Relaxed structures: R-3m CaCN2(01-12) on I41/amd HfSiO4(101)

3 cells of CaCN2(01-12) on 2 of HfSiO4(101), with [20-2-1] along [010]; the film is strained by +1.5% and −3.2% in the plane and +1.3% along its normal. The learned potential PET-MAD placed the film on the substrate, for up to three pairs of terminations. DFT then relaxed up to 6 Å on each side of the interface, with the rest of the substrate held and the rest of the film rigid, and the same atoms of each slab alone.

The interface (21 C, 21 Ca, 20 Hf, 42 N, 80 O and 20 Si atoms), relaxed in r2SCAN+rVV10:
204
Lattice="-3.8999 5.2712 0 -7.1246 -5.2712 0 0 0 56" pbc="T T F"
O -7.156 -3.673 7.472
O -9.506 -0.499 7.471
O -3.993 -0.499 7.471
O -5.543 1.598 7.472
Hf -8.136 -1.942 7.641
Hf -2.623 -1.941 7.641
O -8.148 2.126 7.931
O -2.636 2.126 7.931
Si -10.746 0.205 8.212
Si -5.234 0.205 8.212
O -6.575 -0.786 8.289
O -1.063 -0.786 8.289
Si -4.17 -3.084 9.509
Si -2.558 2.187 9.509
O -8.348 -2.097 9.655
O -2.836 -2.097 9.655
O -6.721 -4.971 9.891
O -5.108 0.3 9.891
O -5.437 -2.504 10.319
O -7.887 0.805 10.319
O -2.375 0.805 10.319
O -3.824 2.768 10.319
Hf -6.819 -0.966 10.606
Hf -1.307 -0.966 10.606
Hf -5.735 -4.242 11.68
Hf -4.123 1.03 11.68
O -7.164 -2.734 12.029
O -8.611 -0.78 12.029
O -3.099 -0.78 12.029
O -5.552 2.537 12.029
O -5.858 -0.256 12.293
O -0.346 -0.256 12.293
O -4.267 -3.157 12.783
Si -8.475 -2.192 12.803
Si -2.963 -2.192 12.803
O -2.654 2.115 12.783
O -6.027 -4.459 13.925
Si -5.719 -0.153 13.906
Si -0.207 -0.153 13.906
O -4.415 0.812 13.925
O -8.336 -2.089 14.416
O -2.823 -2.089 14.416
O -5.58 -1.559 14.702
O -7.023 0.392 14.702
O -1.51 0.392 14.702
O -3.967 3.712 14.702
Hf -4.575 -3.385 15.008
Hf -2.963 1.886 15.008
Hf -7.331 -1.346 16.111
Hf -1.819 -1.346 16.111
O -6.327 -3.171 16.417
O -8.783 0.149 16.417
O -3.271 0.149 16.417
O -4.714 2.1 16.417
O -3.571 -2.642 16.704
O -1.958 2.629 16.704
Si -6.187 -4.578 17.214
O -5.879 -0.271 17.195
O -0.367 -0.271 17.195
Si -4.575 0.693 17.214
Si -8.944 -2.539 18.317
Si -3.431 -2.539 18.317
O -7.64 -1.574 18.337
O -2.127 -1.574 18.337
O -6.048 -4.475 18.827
O -4.436 0.796 18.827
O -4.735 -1.994 19.114
O -7.192 1.326 19.114
O -1.68 1.326 19.114
O -3.123 3.277 19.114
Hf -6.187 -0.5 19.42
Hf -0.675 -0.5 19.42
Hf -5.044 -3.732 20.523
Hf -3.431 1.54 20.523
O -6.496 -2.237 20.829
O -7.939 -0.286 20.829
O -2.427 -0.286 20.829
O -4.883 3.034 20.829
O -6.795 -5.027 21.115
O -5.183 0.244 21.115
O -3.592 -2.657 21.606
Si -7.8 -1.692 21.625
Si -2.288 -1.692 21.625
O -1.979 2.614 21.606
Si -6.656 -4.925 22.728
O -5.352 -3.96 22.748
Si -5.044 0.347 22.728
O -3.74 1.311 22.748
O -7.664 -1.591 23.246
O -2.163 -1.598 23.243
O -4.909 -1.066 23.504
O -6.346 0.895 23.526
O -0.86 0.875 23.488
O -3.301 4.2 23.5
Hf -3.9 -2.878 23.848
Hf -2.279 2.388 23.846
Hf -6.66 -0.846 24.94
Hf -5.071 4.398 24.896
O -5.622 -2.64 25.249
O -4.04 2.597 25.208
O -8.08 0.67 25.267
O -2.548 0.669 25.282
O -8.393 -2.157 25.586
O -2.941 -2.101 25.6
O -6.796 -4.984 25.849
O -5.134 0.199 25.958
Si -5.469 -4.031 26.054
Si -3.859 1.227 26.067
Si -8.278 -2.017 27.219
O -6.95 -1.052 27.195
Si -6.688 3.194 27.243
O -5.3 4.099 27.212
O -5.458 -3.947 27.665
O -3.799 1.389 27.655
Hf -7.145 -5.175 27.901
O -9.557 -1.33 27.922
O -6.58 1.733 27.9
O -8.113 -3.391 28.076
O -3.841 -1.253 28.146
Hf -5.434 0.075 28.089
N -5.874 -1.529 29.843
Ca -2.821 2.638 29.81
Ca -8.831 1.306 30.041
N -3.761 5.055 30.012
N -4.859 1.163 30.061
C -6.989 -1.303 30.32
C -0.883 0.228 30.548
Ca -3.722 -0.829 30.579
C -5.822 1.729 30.562
N -8.109 -1.057 30.738
N -1.908 0.67 31.008
N -6.808 2.291 31.008
N -5.463 -3.962 32.562
N -3.33 2.944 32.653
N -4.326 -0.604 32.868
C -6.461 -3.559 33.16
Ca -8.502 -0.969 33.162
C -4.322 3.388 33.221
C -5.38 -0.174 33.326
Ca -2.374 0.817 33.353
Ca -7.328 2.465 33.357
N -7.456 -3.158 33.763
N -6.428 0.257 33.795
N -5.321 3.835 33.794
N -3.783 -2.638 35.698
N -8.757 -0.881 35.698
N -2.708 0.877 35.698
Ca -7.84 -3.101 36.219
C -4.815 -2.223 36.219
C -9.79 -0.466 36.219
Ca -6.765 0.413 36.219
C -3.74 1.291 36.219
Ca -5.69 3.927 36.219
N -5.848 -1.807 36.74
N -10.822 -0.05 36.74
N -4.773 1.707 36.74
N -8.139 -3.046 38.655
N -2.089 -1.289 38.655
N -7.064 0.468 38.655
Ca -6.146 -1.753 39.176
C -3.122 -0.874 39.177
Ca -0.097 0.005 39.176
C -8.097 0.883 39.177
Ca -5.071 1.762 39.176
C -2.047 2.64 39.177
N -4.154 -0.459 39.697
N -9.129 1.298 39.697
N -3.079 3.055 39.697
N -6.445 -1.697 41.612
N -0.396 0.06 41.612
N -5.37 1.817 41.612
Ca -5.528 -3.918 42.133
C -7.478 -1.283 42.134
Ca -4.453 -0.404 42.133
C -1.428 0.475 42.134
C -6.403 2.232 42.134
Ca -3.378 3.11 42.133
N -8.511 -0.867 42.654
N -2.461 0.89 42.654
N -7.435 2.647 42.654
N -5.894 -3.816 44.555
N -4.819 -0.302 44.555
N -3.744 3.212 44.555
C -6.916 -3.38 45.067
Ca -3.896 -2.501 45.103
Ca -8.871 -0.744 45.103
C -5.841 0.135 45.067
Ca -2.821 1.014 45.103
C -4.766 3.649 45.067
N -7.939 -2.942 45.578
N -1.889 -1.185 45.578
N -6.864 0.572 45.578
N -4.162 -2.416 47.589
N -9.137 -0.659 47.589
N -3.087 1.098 47.589
Ca -8.187 -2.867 47.965
C -5.227 -1.968 48.038
Ca -2.137 -1.11 47.965
C -10.201 -0.211 48.038
Ca -7.112 0.647 47.965
C -4.152 1.546 48.038
N -6.274 -1.524 48.465
N -0.224 0.233 48.465
N -5.199 1.99 48.465

The strained slab of R-3m CaCN2(01-12) alone (21 C, 21 Ca and 42 N atoms), relaxed in r2SCAN+rVV10:
84
Lattice="-3.8999 5.2712 0 -7.1246 -5.2712 0 0 0 32" pbc="T T F"
N -6.017 -1.982 6.759
N -4.942 1.532 6.759
N -3.867 5.046 6.759
C -7.067 -1.537 7.185
Ca -4.109 -0.638 7.23
C -1.018 0.22 7.185
Ca -9.084 1.119 7.23
C -5.992 1.977 7.185
Ca -3.034 2.877 7.23
N -8.136 -1.085 7.619
N -2.086 0.673 7.619
N -7.061 2.43 7.619
N -4.354 -0.562 9.611
N -9.329 1.195 9.611
N -3.279 2.952 9.611
C -6.454 -3.636 10.121
Ca -8.398 -1.002 10.084
C -5.379 -0.122 10.122
Ca -2.348 0.755 10.084
Ca -7.323 2.512 10.084
C -4.304 3.392 10.121
N -7.48 -3.196 10.629
N -6.405 0.318 10.629
N -5.33 3.832 10.629
N -3.79 -2.632 12.523
N -8.765 -0.875 12.523
N -2.715 0.883 12.523
Ca -7.847 -3.095 13.044
C -4.823 -2.217 13.044
C -9.797 -0.46 13.044
Ca -6.772 0.419 13.044
C -3.748 1.297 13.044
Ca -5.697 3.933 13.044
N -5.855 -1.801 13.565
N -10.83 -0.044 13.565
N -4.78 1.713 13.565
N -8.146 -3.04 15.48
N -2.097 -1.283 15.48
N -7.071 0.474 15.48
Ca -6.154 -1.747 16.001
C -3.129 -0.868 16.001
Ca -0.104 0.011 16.001
C -8.104 0.889 16.001
Ca -5.079 1.768 16.001
C -2.054 2.646 16.001
N -4.162 -0.453 16.522
N -9.136 1.304 16.522
N -3.087 3.061 16.522
N -6.453 -1.691 18.437
N -0.403 0.066 18.437
N -5.378 1.823 18.437
Ca -5.535 -3.912 18.958
C -7.486 -1.277 18.959
Ca -4.46 -0.398 18.958
C -1.436 0.481 18.959
C -6.411 2.238 18.959
Ca -3.385 3.116 18.958
N -3.543 -2.618 19.479
N -8.518 -0.861 19.479
N -2.468 0.896 19.479
N -5.901 -3.81 21.38
N -4.826 -0.296 21.38
N -3.751 3.218 21.38
C -6.924 -3.374 21.892
Ca -3.904 -2.495 21.928
Ca -8.878 -0.738 21.928
C -5.849 0.141 21.892
Ca -2.829 1.02 21.928
C -4.774 3.655 21.892
N -7.947 -2.936 22.403
N -1.897 -1.179 22.403
N -6.872 0.578 22.403
N -4.17 -2.41 24.414
N -9.145 -0.653 24.414
N -3.095 1.104 24.414
Ca -8.194 -2.861 24.79
Ca -2.144 -1.104 24.79
Ca -7.119 0.653 24.79
C -5.234 -1.962 24.862
C -10.209 -0.205 24.862
C -4.159 1.552 24.862
N -6.282 -1.518 25.29
N -0.232 0.239 25.29
N -5.207 1.996 25.29
